Relaxed structures: P63/mmc Ti2AlC(0001) on P-31m BaSb2O6(10-11)

5 cells of Ti2AlC(0001) on 1 of BaSb2O6(10-11), with [1-100] along [1-210]; the film is strained by +0.5% and −3.4% in the plane and +0.9% along its normal. The learned potential PET-MAD placed the film on the substrate, for up to three pairs of terminations. DFT then relaxed up to 6 Å on each side of the interface, with the rest of the substrate held and the rest of the film rigid, and the same atoms of each slab alone.

The interface (10 Al, 6 Ba, 10 C, 36 O, 12 Sb and 20 Ti atoms), relaxed in r2SCAN+rVV10:
94
Lattice="5.3134 0 0 -2.6567 7.3711 0 0 0 48" pbc="T T F"
O 0.386 1.651 7.112
O 1.589 4.401 7.15
Sb 0.043 3.341 7.825
O -0.993 5.062 7.857
Ba 2.535 0.346 8.145
O 3.631 2.744 8.66
Sb 2.652 4.484 8.811
O 2.048 6.346 9.264
O 1.058 3.458 9.496
O 1.651 0.095 10.66
O 3.307 4.647 10.698
Sb 2.656 6.458 11.181
O 4.298 0.771 11.516
Ba -0.042 3.263 11.862
O 1.021 5.729 12.082
Sb 2.657 0.045 12.398
O 2.042 1.878 12.896
O -1.636 6.394 12.914
O 3.271 0.127 14.296
O -1.021 2.982 14.278
Sb 2.657 1.96 14.794
O 1.636 3.647 15.11
Ba 2.657 6.124 15.393
O 1.021 1.231 15.677
Sb 0 2.917 15.993
O 3.678 1.896 16.509
O -0.615 4.751 16.491
O 0.615 3 17.89
O 1.636 5.854 17.873
Sb 0 4.833 18.389
O -1.021 6.519 18.704
Ba 2.657 1.626 18.988
O 3.678 4.104 19.272
Sb 2.657 5.79 19.587
O 4.699 0.252 20.086
O 1.021 4.768 20.104
O 1.636 1.356 21.468
O -2.042 5.872 21.485
Sb 0 0.334 21.984
O 4.302 2.033 22.282
Ba -0.111 4.548 22.701
O 1.047 6.993 22.911
Sb 2.666 1.33 23.169
O 1.939 3.122 23.619
O 1.047 0.248 23.688
O 3.266 1.443 25.04
O 0.835 4.945 25.497
Sb 2.03 3.073 25.634
O 3.522 4.37 25.606
Ba 2.325 7.058 25.85
Sb -0.422 4.852 26.981
O 4.849 0.847 28.282
O 2.205 2.298 28.317
O 2.191 5.298 28.266
Ti 1.22 0.973 29.393
Ti 3.87 2.198 29.378
Ti 1.412 3.817 29.41
Ti 1.414 6.73 29.432
Ti -1.451 5.283 29.474
C 3.057 0.849 30.606
C 0.401 2.328 30.596
C 3.07 3.795 30.619
C 0.404 5.269 30.582
C -2.248 6.76 30.633
Ti -0.481 3.791 31.733
Ti -0.481 6.758 31.748
Ti 4.823 0.853 31.803
Ti 2.17 2.328 31.802
Ti 2.147 5.273 31.806
Al 1.246 0.852 34.047
Al 3.903 2.326 34.047
Al 1.246 3.801 34.047
Al -1.411 5.275 34.047
Al 1.246 6.749 34.047
Ti 4.802 0.849 36.307
Ti 2.145 2.324 36.307
Ti -0.512 3.798 36.307
Ti 2.145 5.272 36.307
Ti -0.512 6.746 36.307
C 3.035 0.848 37.466
C 0.379 2.322 37.466
C 3.035 3.796 37.466
C 0.379 5.27 37.466
C -2.278 6.745 37.466
Ti 1.269 0.849 38.637
Ti 3.926 2.323 38.637
Ti 1.269 3.797 38.637
Ti -1.388 5.272 38.637
Ti 1.269 6.746 38.637
Al 4.842 0.847 40.885
Al 2.185 2.322 40.885
Al -0.471 3.796 40.885
Al 2.185 5.27 40.885
Al -0.471 6.744 40.885

The strained slab of P63/mmc Ti2AlC(0001) alone (10 Al, 10 C and 20 Ti atoms), relaxed in r2SCAN+rVV10:
40
Lattice="5.3134 0 0 -2.6567 7.3711 0 0 0 25.6" pbc="T T F"
Ti 1.336 0.859 7.074
Ti 3.993 2.333 7.074
Ti 1.337 3.808 7.074
Ti -1.32 5.282 7.074
Ti 1.337 6.756 7.074
C 3.101 0.86 8.217
C 0.444 2.334 8.218
C 3.101 3.808 8.218
C 0.444 5.282 8.217
C -2.213 6.757 8.217
Ti 4.868 0.859 9.395
Ti 2.211 2.333 9.395
Ti -0.446 3.808 9.395
Ti 2.211 5.282 9.395
Ti -0.446 6.756 9.395
Al 1.287 0.865 11.68
Al 3.944 2.34 11.68
Al 1.287 3.814 11.68
Al -1.369 5.288 11.68
Al 1.287 6.762 11.68
Ti 4.843 0.863 13.941
Ti 2.186 2.337 13.941
Ti -0.471 3.811 13.941
Ti 2.186 5.285 13.941
Ti -0.471 6.759 13.941
C 3.077 0.861 15.099
C 0.42 2.335 15.099
C 3.077 3.809 15.099
C 0.42 5.284 15.099
C -2.237 6.758 15.099
Ti 1.31 0.862 16.27
Ti 3.967 2.336 16.27
Ti 1.31 3.811 16.27
Ti -1.346 5.285 16.27
Ti 1.31 6.759 16.27
Al 4.883 0.861 18.518
Al 2.227 2.335 18.518
Al -0.43 3.809 18.518
Al 2.227 5.283 18.518
Al -0.43 6.757 18.518
